Relaxed structures from a DFT study of a neutral Ge atom on Si's site in H-covered Si(001)-2×1, strained by −3.0% in its plane

They can include metastable forms and reference structures, such as a clean host or a free molecule. Learned potentials proposed many of the starting structures, and made any amorphous part.

A slab (GeH48Si223), relaxed in r2SCAN+rVV10 with the first 64 atoms held:
272
Lattice="14.9135 0 0 0 14.9135 0 0 0 32.5" pbc="T T F"
H 1.111 1.864 6
H 2.618 1.864 6
H 4.839 1.864 6
H 6.346 1.864 6
H 8.568 1.864 6
H 10.074 1.864 6
H 12.296 1.864 6
H 13.803 1.864 6
H 1.111 5.593 6
H 2.618 5.593 6
H 4.839 5.593 6
H 6.346 5.593 6
H 8.568 5.593 6
H 10.074 5.593 6
H 12.296 5.593 6
H 13.803 5.593 6
H 1.111 9.321 6
H 2.618 9.321 6
H 4.839 9.321 6
H 6.346 9.321 6
H 8.568 9.321 6
H 10.074 9.321 6
H 12.296 9.321 6
H 13.803 9.321 6
H 1.111 13.049 6
H 2.618 13.049 6
H 4.839 13.049 6
H 6.346 13.049 6
H 8.568 13.049 6
H 10.074 13.049 6
H 12.296 13.049 6
H 13.803 13.049 6
Si 0 1.864 6.993
Si 3.728 1.864 6.993
Si 7.457 1.864 6.993
Si 11.185 1.864 6.993
Si 0 5.593 6.993
Si 3.728 5.593 6.993
Si 7.457 5.593 6.993
Si 11.185 5.593 6.993
Si 0 9.321 6.993
Si 3.728 9.321 6.993
Si 7.457 9.321 6.993
Si 11.185 9.321 6.993
Si 0 13.049 6.993
Si 3.728 13.049 6.993
Si 7.457 13.049 6.993
Si 11.185 13.049 6.993
Si 0 0 8.38
Si 3.728 0 8.38
Si 7.457 0 8.38
Si 11.185 0 8.38
Si 0 3.728 8.38
Si 3.728 3.728 8.38
Si 7.457 3.728 8.38
Si 11.185 3.728 8.38
Si 0 7.457 8.38
Si 3.728 7.457 8.38
Si 7.457 7.457 8.38
Si 11.185 7.457 8.38
Si 0 11.185 8.38
Si 3.728 11.185 8.38
Si 7.457 11.185 8.38
Si 11.185 11.185 8.38
Si 1.864 -0.001 9.764
Si 5.593 0 9.771
Si 9.321 0 9.765
Si 13.05 -0.001 9.771
Si 1.864 3.728 9.765
Si 5.593 3.728 9.771
Si 9.321 3.728 9.765
Si 13.049 3.728 9.771
Si 1.864 7.457 9.765
Si 5.593 7.457 9.771
Si 9.321 7.457 9.765
Si 13.049 7.457 9.771
Si 1.864 11.186 9.764
Si 5.593 11.185 9.771
Si 9.321 11.185 9.765
Si 13.05 11.186 9.771
Si 1.863 1.863 11.149
Si 1.863 9.322 11.149
Si 5.593 1.864 11.162
Si 9.321 1.864 11.151
Si 13.051 1.863 11.161
Si 1.864 5.593 11.151
Si 5.592 5.593 11.162
Si 9.321 5.593 11.151
Si 13.05 5.593 11.162
Si 5.593 9.321 11.162
Si 9.321 9.321 11.151
Si 13.051 9.322 11.161
Si 1.864 13.049 11.151
Si 5.593 13.049 11.163
Si 9.321 13.049 11.151
Si 13.049 13.049 11.163
Si 0.007 1.863 12.546
Si 3.72 1.862 12.543
Si 7.463 1.864 12.546
Si 11.18 1.862 12.543
Si 0.007 5.592 12.546
Si 3.721 5.593 12.545
Si 7.463 5.592 12.545
Si 11.179 5.593 12.545
Si 0.007 9.321 12.546
Si 3.72 9.324 12.543
Si 7.463 9.321 12.546
Si 11.18 9.324 12.543
Si 0.007 13.049 12.546
Si 3.722 13.05 12.547
Si 7.463 13.049 12.547
Si 11.178 13.05 12.547
Si 0.012 -0.001 13.936
Si 3.717 0.001 13.936
Si 7.468 0 13.936
Si 11.174 0 13.936
Si 0.012 3.727 13.935
Si 3.714 3.726 13.931
Si 7.468 3.729 13.935
Si 11.177 3.726 13.931
Si 0.012 7.457 13.935
Si 3.714 7.46 13.931
Si 7.468 7.456 13.935
Si 11.177 7.46 13.931
Si 0.012 11.185 13.936
Si 3.717 11.185 13.936
Si 7.468 11.185 13.936
Si 11.174 11.185 13.936
Si 1.864 0 15.348
Si 5.593 0.001 15.304
Si 9.321 0 15.348
Si 13.049 0 15.303
Si 1.864 3.728 15.347
Si 5.589 3.724 15.297
Si 9.325 3.724 15.342
Si 13.05 3.728 15.303
Si 1.864 7.457 15.347
Si 5.588 7.461 15.297
Si 9.325 7.461 15.342
Si 13.05 7.457 15.303
Si 1.864 11.185 15.348
Si 5.593 11.185 15.304
Si 9.321 11.185 15.348
Si 13.049 11.185 15.303
Si 1.864 1.864 16.746
Si 5.592 1.865 16.686
Si 9.321 1.865 16.747
Si 13.05 1.864 16.684
Si 1.861 5.593 16.745
Si 5.565 5.593 16.665
Si 9.347 5.593 16.726
Si 13.053 5.593 16.684
Si 1.864 9.321 16.746
Si 5.592 9.321 16.686
Si 9.321 9.321 16.747
Si 13.05 9.321 16.684
Si 1.865 13.049 16.746
Si 5.593 13.049 16.685
Si 9.321 13.049 16.746
Si 13.049 13.049 16.685
Si 3.759 1.864 18.105
Si 7.425 1.858 18.106
Si 11.217 1.864 18.105
Si 14.882 1.864 18.105
Si 3.753 5.592 18.105
Ge 7.425 5.593 18.105
Si 11.223 5.592 18.104
Si 14.882 5.593 18.105
Si 3.76 9.321 18.105
Si 7.425 9.328 18.106
Si 11.217 9.321 18.105
Si 14.882 9.321 18.105
Si 3.76 13.049 18.106
Si 7.425 13.05 18.106
Si 11.217 13.049 18.105
Si 14.882 13.049 18.105
Si 3.775 0 19.496
Si 11.231 0 19.495
Si 14.867 0 19.495
Si 3.776 3.728 19.495
Si 7.411 3.702 19.515
Si 11.231 3.728 19.494
Si 14.868 3.728 19.495
Si 3.776 7.457 19.495
Si 7.411 7.484 19.515
Si 11.231 7.457 19.494
Si 14.868 7.457 19.495
Si 3.775 11.185 19.496
Si 7.41 11.189 19.497
Si 11.231 11.185 19.495
Si 14.867 11.185 19.495
Si 7.41 14.91 19.497
Si 1.864 0 20.796
Si 9.322 0 20.796
Si 1.865 3.728 20.795
Si 9.326 3.724 20.802
Si 1.865 7.457 20.795
Si 9.326 7.462 20.802
Si 1.864 11.185 20.796
Si 9.321 11.185 20.796
Si 5.592 0 20.973
Si 13.049 0 20.97
Si 5.589 3.724 20.978
Si 13.049 3.728 20.97
Si 5.589 7.461 20.978
Si 13.049 7.457 20.97
Si 5.592 11.186 20.973
Si 13.049 11.185 20.97
Si 1.865 1.864 22.155
Si 9.325 1.861 22.16
Si 1.865 5.593 22.154
Si 9.32 5.593 22.155
Si 1.865 9.321 22.155
Si 9.325 9.325 22.16
Si 1.864 13.049 22.154
Si 9.321 13.049 22.155
Si 5.59 1.861 22.397
Si 13.049 1.864 22.391
Si 5.593 5.593 22.392
Si 13.049 5.593 22.389
Si 5.59 9.324 22.397
Si 13.049 9.321 22.391
Si 5.592 13.049 22.393
Si 13.048 13.049 22.389
Si 0.094 1.864 23.666
Si 3.633 1.862 23.672
Si 7.551 1.863 23.67
Si 11.095 1.862 23.673
Si 0.093 5.593 23.665
Si 3.635 5.593 23.667
Si 7.551 5.593 23.669
Si 11.092 5.593 23.666
Si 0.093 9.321 23.666
Si 3.633 9.323 23.672
Si 7.551 9.322 23.669
Si 11.095 9.324 23.673
Si 0.092 13.049 23.666
Si 3.633 13.049 23.669
Si 7.551 13.049 23.668
Si 11.092 13.049 23.667
Si 0.664 -0.001 24.932
Si 8.126 -0.001 24.935
Si 0.666 3.729 24.931
Si 3.059 3.729 24.934
Si 8.126 3.728 24.934
Si 10.519 3.729 24.933
Si 0.666 7.456 24.932
Si 3.059 7.456 24.934
Si 8.126 7.457 24.934
Si 10.518 7.457 24.933
Si 0.664 11.186 24.932
Si 3.056 11.187 24.936
Si 8.126 11.186 24.935
Si 10.519 11.188 24.937
Si 3.056 14.912 24.936
Si 10.519 14.911 24.937
H 0.079 0 26.305
H 0.083 3.729 26.305
H 3.64 3.731 26.308
H 7.544 3.728 26.308
H 11.1 3.732 26.308
H 0.083 7.456 26.305
H 3.64 7.455 26.308
H 7.544 7.456 26.308
H 11.1 7.454 26.308
H 0.079 11.185 26.305
H 3.637 11.189 26.31
H 7.543 11.187 26.309
H 11.101 11.192 26.311
H 3.637 14.911 26.31
H 7.543 14.911 26.309
H 11.1 14.907 26.311

A slab (GeH48Si223), relaxed in r2SCAN+rVV10 with the first 64 atoms held:
272
Lattice="14.9135 0 0 0 14.9135 0 0 0 32.5" pbc="T T F"
H 1.111 1.864 6
H 2.618 1.864 6
H 4.839 1.864 6
H 6.346 1.864 6
H 8.568 1.864 6
H 10.074 1.864 6
H 12.296 1.864 6
H 13.803 1.864 6
H 1.111 5.593 6
H 2.618 5.593 6
H 4.839 5.593 6
H 6.346 5.593 6
H 8.568 5.593 6
H 10.074 5.593 6
H 12.296 5.593 6
H 13.803 5.593 6
H 1.111 9.321 6
H 2.618 9.321 6
H 4.839 9.321 6
H 6.346 9.321 6
H 8.568 9.321 6
H 10.074 9.321 6
H 12.296 9.321 6
H 13.803 9.321 6
H 1.111 13.049 6
H 2.618 13.049 6
H 4.839 13.049 6
H 6.346 13.049 6
H 8.568 13.049 6
H 10.074 13.049 6
H 12.296 13.049 6
H 13.803 13.049 6
Si 0 1.864 6.993
Si 3.728 1.864 6.993
Si 7.457 1.864 6.993
Si 11.185 1.864 6.993
Si 0 5.593 6.993
Si 3.728 5.593 6.993
Si 7.457 5.593 6.993
Si 11.185 5.593 6.993
Si 0 9.321 6.993
Si 3.728 9.321 6.993
Si 7.457 9.321 6.993
Si 11.185 9.321 6.993
Si 0 13.049 6.993
Si 3.728 13.049 6.993
Si 7.457 13.049 6.993
Si 11.185 13.049 6.993
Si 0 0 8.38
Si 3.728 0 8.38
Si 7.457 0 8.38
Si 11.185 0 8.38
Si 0 3.728 8.38
Si 3.728 3.728 8.38
Si 7.457 3.728 8.38
Si 11.185 3.728 8.38
Si 0 7.457 8.38
Si 3.728 7.457 8.38
Si 7.457 7.457 8.38
Si 11.185 7.457 8.38
Si 0 11.185 8.38
Si 3.728 11.185 8.38
Si 7.457 11.185 8.38
Si 11.185 11.185 8.38
Si 1.864 0 9.765
Si 5.592 0 9.771
Si 9.321 0 9.765
Si 13.049 0 9.771
Si 1.864 3.729 9.766
Si 5.591 3.726 9.769
Si 9.322 3.726 9.763
Si 13.049 3.729 9.772
Si 1.864 7.457 9.766
Si 5.593 7.457 9.771
Si 9.321 7.457 9.765
Si 13.049 7.457 9.772
Si 1.864 11.185 9.766
Si 5.591 11.188 9.769
Si 9.322 11.188 9.763
Si 13.049 11.185 9.772
Si 9.325 5.589 11.147
Si 9.325 9.324 11.147
Si 1.864 1.864 11.151
Si 5.592 1.864 11.163
Si 9.321 1.864 11.152
Si 13.049 1.864 11.163
Si 1.864 5.593 11.152
Si 5.589 5.589 11.158
Si 13.049 5.593 11.164
Si 1.864 9.321 11.152
Si 5.589 9.324 11.158
Si 13.049 9.321 11.164
Si 1.864 13.049 11.151
Si 13.049 13.049 11.163
Si 5.592 13.05 11.163
Si 9.321 13.05 11.152
Si 0.007 1.864 12.547
Si 3.721 1.864 12.547
Si 7.463 1.86 12.547
Si 11.179 1.864 12.547
Si 0.007 5.592 12.547
Si 3.722 5.593 12.548
Si 7.463 5.567 12.529
Si 11.178 5.593 12.548
Si 0.007 9.321 12.547
Si 3.722 9.321 12.548
Si 7.463 9.346 12.529
Si 11.178 9.321 12.548
Si 0.007 13.049 12.547
Si 3.721 13.05 12.547
Si 11.179 13.05 12.547
Si 7.463 13.053 12.547
Si 0.011 0 13.936
Si 3.717 0 13.937
Si 7.468 0 13.938
Si 11.174 0 13.937
Si 0.012 3.728 13.937
Si 3.716 3.728 13.937
Si 7.468 3.722 13.936
Si 11.174 3.728 13.937
Si 0.012 7.456 13.937
Si 3.71 7.457 13.938
Ge 7.469 7.457 13.939
Si 11.18 7.457 13.938
Si 0.011 11.185 13.937
Si 3.716 11.186 13.937
Si 7.468 11.191 13.936
Si 11.174 11.186 13.937
Si 1.864 0 15.349
Si 5.592 0 15.305
Si 9.321 0 15.349
Si 13.049 0 15.304
Si 1.864 3.728 15.349
Si 5.592 3.729 15.304
Si 9.322 3.729 15.348
Si 13.05 3.728 15.305
Si 5.566 7.457 15.325
Si 13.053 7.457 15.306
Si 1.864 11.185 15.349
Si 5.592 11.185 15.304
Si 9.322 11.185 15.348
Si 13.05 11.185 15.305
Si 1.861 7.457 15.35
Si 9.348 7.457 15.369
Si 1.864 1.864 16.747
Si 5.592 1.865 16.686
Si 9.321 1.865 16.747
Si 13.05 1.864 16.686
Si 1.864 5.592 16.748
Si 5.588 5.588 16.692
Si 13.05 5.592 16.687
Si 1.864 9.322 16.748
Si 5.588 9.326 16.692
Si 13.05 9.322 16.687
Si 1.864 13.049 16.747
Si 5.592 13.049 16.686
Si 9.321 13.049 16.747
Si 13.049 13.049 16.686
Si 9.326 5.588 16.754
Si 9.326 9.325 16.754
Si 3.76 1.864 18.106
Si 7.425 1.865 18.106
Si 11.217 1.864 18.106
Si 14.882 1.864 18.106
Si 3.757 5.589 18.111
Si 7.425 5.593 18.107
Si 11.22 5.589 18.111
Si 14.882 5.592 18.107
Si 3.757 9.324 18.111
Si 7.425 9.321 18.107
Si 11.22 9.324 18.111
Si 14.882 9.322 18.107
Si 3.76 13.049 18.106
Si 7.425 13.049 18.105
Si 11.217 13.049 18.106
Si 14.882 13.05 18.106
Si 3.775 0 19.496
Si 7.41 0 19.495
Si 11.232 0 19.496
Si 14.867 0 19.496
Si 3.772 3.726 19.5
Si 7.411 3.729 19.496
Si 11.234 3.726 19.5
Si 14.867 3.728 19.497
Si 3.774 7.457 19.497
Si 7.411 7.457 19.497
Si 11.232 7.457 19.497
Si 14.867 7.457 19.496
Si 3.772 11.188 19.5
Si 7.41 11.186 19.496
Si 11.234 11.188 19.5
Si 14.867 11.186 19.497
Si 1.864 0 20.797
Si 9.321 0 20.796
Si 1.863 3.727 20.8
Si 9.321 3.728 20.797
Si 1.864 7.457 20.797
Si 9.321 7.457 20.797
Si 1.862 11.187 20.799
Si 9.321 11.186 20.797
Si 5.593 0 20.972
Si 13.05 0 20.972
Si 5.593 3.728 20.972
Si 13.051 3.727 20.975
Si 5.592 7.457 20.972
Si 13.05 7.457 20.973
Si 5.593 11.186 20.972
Si 13.051 11.187 20.975
Si 1.863 1.863 22.158
Si 9.321 1.864 22.155
Si 1.864 5.592 22.156
Si 9.321 5.593 22.155
Si 1.864 9.321 22.156
Si 9.321 9.321 22.155
Si 9.321 13.05 22.155
Si 1.863 13.051 22.157
Si 5.593 1.864 22.392
Si 13.05 1.863 22.394
Si 5.593 5.592 22.392
Si 13.05 5.593 22.393
Si 5.593 9.321 22.392
Si 13.05 9.321 22.393
Si 5.593 13.05 22.392
Si 13.05 13.051 22.394
Si 0.094 1.863 23.671
Si 3.635 1.864 23.668
Si 7.55 1.864 23.668
Si 11.091 1.864 23.668
Si 0.094 5.593 23.669
Si 3.635 5.593 23.668
Si 7.55 5.593 23.668
Si 11.092 5.593 23.668
Si 0.094 9.321 23.669
Si 3.635 9.321 23.668
Si 7.55 9.321 23.667
Si 11.091 9.321 23.668
Si 3.635 13.05 23.668
Si 7.55 13.05 23.668
Si 11.091 13.05 23.668
Si 0.094 13.051 23.671
Si 0.67 0 24.938
Si 3.062 0 24.935
Si 8.124 0 24.934
Si 10.517 0 24.934
Si 0.669 3.728 24.934
Si 3.061 3.728 24.934
Si 8.125 3.728 24.933
Si 10.517 3.728 24.933
Si 0.669 7.457 24.935
Si 3.061 7.457 24.934
Si 8.124 7.457 24.933
Si 10.517 7.457 24.933
Si 0.668 11.185 24.935
Si 3.061 11.185 24.934
Si 8.124 11.185 24.933
Si 10.517 11.185 24.933
H 0.088 0 26.312
H 3.646 0 26.308
H 7.541 0 26.308
H 11.099 0.001 26.308
H 0.087 3.728 26.309
H 3.644 3.729 26.307
H 7.542 3.728 26.307
H 11.099 3.728 26.307
H 0.087 7.457 26.309
H 3.644 7.457 26.307
H 7.542 7.457 26.307
H 11.099 7.457 26.307
H 0.087 11.184 26.309
H 3.644 11.185 26.307
H 7.542 11.184 26.307
H 11.099 11.185 26.307
